Relaxed structures: P63/mmc Zr2N2S(0001) on P63/mmc YCuO2(11-20)

6 cells of Zr2N2S(0001) on 1 of YCuO2(11-20), with [1-100] along [1-100]; the film is strained by +4.7% and −2.6% in the plane and −0.5% along its normal. The learned potential PET-MAD placed the film on the substrate, for up to three pairs of terminations. DFT then relaxed up to 6 Å on each side of the interface, with the rest of the substrate held and the rest of the film rigid, and the same atoms of each slab alone.

The interface (22 Cu, 48 N, 44 O, 24 S, 22 Y and 48 Zr atoms), relaxed in r2SCAN+rVV10:
208
Lattice="6.0948 0 0 0 11.3472 0 0 0 57.6" pbc="T T F"
O 4.213 1.042 7.162
O 4.219 4.618 7.171
Y 6.092 5.678 7.227
O 1.883 6.714 7.163
O 1.874 10.29 7.174
Y 6.092 11.343 7.23
Cu 4.247 2.83 7.267
Cu 1.859 8.502 7.271
Y 3.046 0 8.73
Y 3.046 5.668 8.73
O 0.992 1.038 8.828
O 0.99 4.637 8.828
O 5.099 6.71 8.829
O 5.1 10.308 8.833
Cu 0.941 2.838 8.868
Cu 5.145 8.509 8.873
Y 0 0.001 10.622
O 4.061 1.022 10.576
Cu 4.072 2.836 10.561
O 4.062 4.65 10.579
Y 6.094 5.674 10.621
O 2.033 6.694 10.576
Cu 2.027 8.509 10.56
O 2.033 10.323 10.578
Y 3.047 0 12.339
O 1.016 1.024 12.339
Cu 1.016 2.837 12.339
O 1.016 4.649 12.339
Y 3.047 5.674 12.339
O 5.079 6.698 12.339
Cu 5.079 8.51 12.339
O 5.079 10.323 12.339
Y 0 0 14.099
O 4.063 1.024 14.099
Cu 4.063 2.837 14.099
O 4.063 4.649 14.099
Y 0 5.674 14.099
O 2.032 6.698 14.099
Cu 2.032 8.51 14.099
O 2.032 10.323 14.099
Y 3.047 0 15.858
O 1.016 1.024 15.858
Cu 1.016 2.837 15.858
O 1.016 4.649 15.858
Y 3.047 5.674 15.858
O 5.079 6.698 15.858
Cu 5.079 8.51 15.858
O 5.079 10.323 15.858
Y 0 0 17.617
O 4.063 1.024 17.617
Cu 4.063 2.837 17.617
O 4.063 4.649 17.617
Y 0 5.674 17.617
O 2.032 6.698 17.617
Cu 2.032 8.51 17.617
O 2.032 10.323 17.617
Y 3.047 0 19.377
O 1.016 1.024 19.377
Cu 1.016 2.837 19.377
O 1.016 4.649 19.377
Y 3.047 5.674 19.377
O 5.079 6.698 19.377
Cu 5.079 8.51 19.377
O 5.079 10.323 19.377
Y 0.005 0.032 21.079
O 4.051 1.05 21.116
Cu 4.078 2.835 21.119
O 4.051 4.621 21.114
Y 0.004 5.64 21.079
O 2.033 6.671 21.234
O 2.033 10.347 21.232
Cu 2.087 8.509 21.289
Cu 4.712 8.508 22.582
O 4.869 10.282 22.648
O 4.868 6.734 22.65
O 0.95 1.016 22.906
Cu 0.85 2.834 22.932
O 0.949 4.652 22.904
Y 3.061 0.245 23.033
Y 3.06 5.421 23.033
Y 0.006 6.155 24.321
Y 0.007 10.857 24.321
Cu 4.677 2.832 24.578
Cu 2.228 8.505 24.609
O 4.53 0.968 24.679
O 4.53 4.697 24.679
O 2.094 6.647 24.719
O 2.095 10.363 24.718
N 5.675 2.831 26.544
N 5.762 6.664 26.499
N 5.762 10.346 26.499
N 2.552 1.028 26.647
N 2.552 4.634 26.646
N 2.85 8.505 26.641
Zr 4.617 0.993 26.914
Zr 4.617 4.67 26.913
Zr 1.791 6.599 26.989
Zr 1.791 10.411 26.989
Zr 1.591 2.831 27.201
Zr 4.811 8.505 27.192
S 0.594 0.911 28.93
S 3.703 2.83 28.942
S 0.593 4.75 28.93
S 3.713 6.574 28.911
S 0.717 8.504 28.944
S 3.713 10.434 28.911
Zr 4.732 0.944 30.812
Zr 1.68 2.829 30.822
Zr 4.732 4.715 30.812
Zr 1.684 6.607 30.817
Zr 4.743 8.503 30.836
Zr 1.684 10.399 30.817
N 2.65 0.938 31.249
N 2.65 4.721 31.249
N 2.669 8.503 31.247
N 5.703 2.83 31.255
N 5.702 6.616 31.251
N 5.702 10.39 31.251
N 4.78 0.939 32.981
N 1.732 2.83 32.981
N 4.78 4.721 32.981
N 1.732 6.612 32.981
N 4.78 8.503 32.981
N 1.732 10.395 32.981
Zr 2.698 0.938 33.413
Zr 5.746 2.829 33.413
Zr 2.698 4.72 33.413
Zr 5.746 6.611 33.413
Zr 2.698 8.503 33.413
Zr 5.746 10.394 33.413
S 0.699 0.936 35.306
S 3.746 2.828 35.306
S 0.699 4.719 35.306
S 3.746 6.61 35.306
S 0.699 8.501 35.306
S 3.746 10.393 35.306
Zr 2.697 0.938 37.198
Zr 5.745 2.829 37.198
Zr 2.697 4.72 37.198
Zr 5.745 6.611 37.198
Zr 2.697 8.502 37.198
Zr 5.745 10.394 37.198
N 4.779 0.937 37.63
N 1.731 2.829 37.63
N 4.779 4.72 37.63
N 1.731 6.611 37.63
N 4.779 8.502 37.63
N 1.731 10.393 37.63
N 2.655 0.936 39.367
N 5.702 2.828 39.367
N 2.655 4.719 39.367
N 5.702 6.61 39.367
N 2.655 8.501 39.367
N 5.702 10.392 39.367
Zr 4.738 0.938 39.799
Zr 1.69 2.829 39.799
Zr 4.738 4.72 39.799
Zr 1.69 6.611 39.799
Zr 4.738 8.502 39.799
Zr 1.69 10.393 39.799
S 0.643 0.938 41.692
S 3.691 2.829 41.692
S 0.643 4.72 41.692
S 3.691 6.612 41.692
S 0.643 8.503 41.692
S 3.691 10.394 41.692
Zr 4.739 0.938 43.584
Zr 1.691 2.829 43.584
Zr 4.739 4.72 43.584
Zr 1.691 6.612 43.584
Zr 4.739 8.503 43.584
Zr 1.691 10.394 43.584
N 2.656 0.938 44.016
N 5.704 2.829 44.016
N 2.656 4.721 44.016
N 5.704 6.612 44.016
N 2.656 8.503 44.016
N 5.704 10.394 44.016
N 4.78 0.939 45.753
N 1.732 2.83 45.753
N 4.78 4.721 45.753
N 1.732 6.612 45.753
N 4.78 8.503 45.753
N 1.732 10.395 45.753
Zr 2.697 0.939 46.174
Zr 5.745 2.83 46.174
Zr 2.697 4.721 46.174
Zr 5.745 6.612 46.174
Zr 2.697 8.504 46.174
Zr 5.745 10.395 46.174
S 0.697 0.936 48.066
S 3.745 2.827 48.066
S 0.697 4.718 48.066
S 3.745 6.61 48.066
S 0.697 8.501 48.066
S 3.745 10.392 48.066
Zr 2.706 0.938 49.935
Zr 5.753 2.829 49.935
Zr 2.706 4.721 49.935
Zr 5.753 6.612 49.935
Zr 2.706 8.503 49.935
Zr 5.753 10.394 49.935
N 4.764 0.94 50.45
N 1.716 2.831 50.45
N 4.764 4.722 50.45
N 1.716 6.614 50.45
N 4.764 8.505 50.45
N 1.716 10.396 50.45

The strained slab of P63/mmc Zr2N2S(0001) alone (48 N, 24 S and 48 Zr atoms), relaxed in r2SCAN+rVV10:
120
Lattice="6.0948 0 0 0 11.3472 0 0 0 38.4" pbc="T T F"
N 2.646 0.937 7.257
N 5.694 2.827 7.257
N 2.647 4.72 7.257
N 5.694 6.609 7.257
N 2.647 8.502 7.257
N 5.694 10.392 7.257
Zr 4.695 0.937 7.759
Zr 1.647 2.827 7.759
Zr 4.695 4.72 7.759
Zr 1.648 6.61 7.759
Zr 4.695 8.502 7.759
Zr 1.648 10.392 7.759
S 0.628 0.935 9.632
S 3.676 2.827 9.632
S 0.628 4.718 9.632
S 3.676 6.609 9.632
S 0.628 8.5 9.632
S 3.676 10.392 9.632
Zr 4.718 0.935 11.52
Zr 1.671 2.827 11.52
Zr 4.718 4.718 11.52
Zr 1.671 6.609 11.52
Zr 4.718 8.5 11.52
Zr 1.671 10.391 11.52
N 2.641 0.935 11.952
N 5.688 2.826 11.952
N 2.641 4.718 11.952
N 5.688 6.609 11.952
N 2.641 8.5 11.952
N 5.688 10.391 11.952
N 4.765 0.935 13.681
N 1.718 2.826 13.681
N 4.765 4.718 13.681
N 1.718 6.609 13.681
N 4.765 8.5 13.681
N 1.718 10.391 13.681
Zr 2.684 0.935 14.113
Zr 5.731 2.826 14.113
Zr 2.684 4.717 14.113
Zr 5.731 6.608 14.113
Zr 2.684 8.499 14.113
Zr 5.731 10.391 14.113
S 0.684 0.933 16.006
S 3.732 2.825 16.006
S 0.684 4.716 16.006
S 3.732 6.607 16.006
S 0.684 8.498 16.006
S 3.732 10.389 16.006
Zr 2.683 0.934 17.899
Zr 5.73 2.826 17.899
Zr 2.683 4.717 17.899
Zr 5.73 6.608 17.899
Zr 2.683 8.499 17.899
Zr 5.73 10.39 17.899
N 4.764 0.934 18.33
N 1.717 2.825 18.33
N 4.764 4.716 18.33
N 1.717 6.608 18.33
N 4.764 8.499 18.33
N 1.717 10.39 18.33
N 2.641 0.933 20.068
N 5.688 2.824 20.068
N 2.641 4.715 20.068
N 5.688 6.607 20.068
N 2.641 8.498 20.068
N 5.688 10.389 20.068
Zr 4.723 0.934 20.499
Zr 1.676 2.825 20.499
Zr 4.723 4.717 20.499
Zr 1.676 6.608 20.499
Zr 4.723 8.499 20.499
Zr 1.676 10.39 20.499
S 0.629 0.935 22.393
S 3.676 2.826 22.393
S 0.629 4.717 22.393
S 3.676 6.608 22.393
S 0.629 8.499 22.393
S 3.676 10.391 22.393
Zr 4.724 0.935 24.285
Zr 1.677 2.826 24.285
Zr 4.724 4.717 24.285
Zr 1.677 6.608 24.285
Zr 4.724 8.5 24.285
Zr 1.677 10.391 24.285
N 2.642 0.935 24.717
N 5.689 2.826 24.717
N 2.642 4.718 24.717
N 5.689 6.609 24.717
N 2.642 8.5 24.717
N 5.689 10.391 24.717
N 4.765 0.935 26.453
N 1.718 2.826 26.453
N 4.765 4.718 26.453
N 1.718 6.609 26.453
N 4.765 8.5 26.453
N 1.718 10.391 26.453
Zr 2.683 0.935 26.874
Zr 5.73 2.827 26.874
Zr 2.683 4.718 26.874
Zr 5.73 6.609 26.874
Zr 2.683 8.5 26.874
Zr 5.73 10.392 26.874
S 0.683 0.933 28.766
S 3.73 2.824 28.766
S 0.683 4.715 28.766
S 3.73 6.606 28.766
S 0.683 8.498 28.766
S 3.73 10.389 28.766
Zr 2.692 0.935 30.635
Zr 5.739 2.826 30.635
Zr 2.692 4.717 30.635
Zr 5.739 6.609 30.635
Zr 2.692 8.5 30.635
Zr 5.739 10.391 30.635
N 4.749 0.937 31.151
N 1.702 2.828 31.151
N 4.749 4.719 31.151
N 1.702 6.61 31.151
N 4.749 8.502 31.151
N 1.702 10.393 31.151
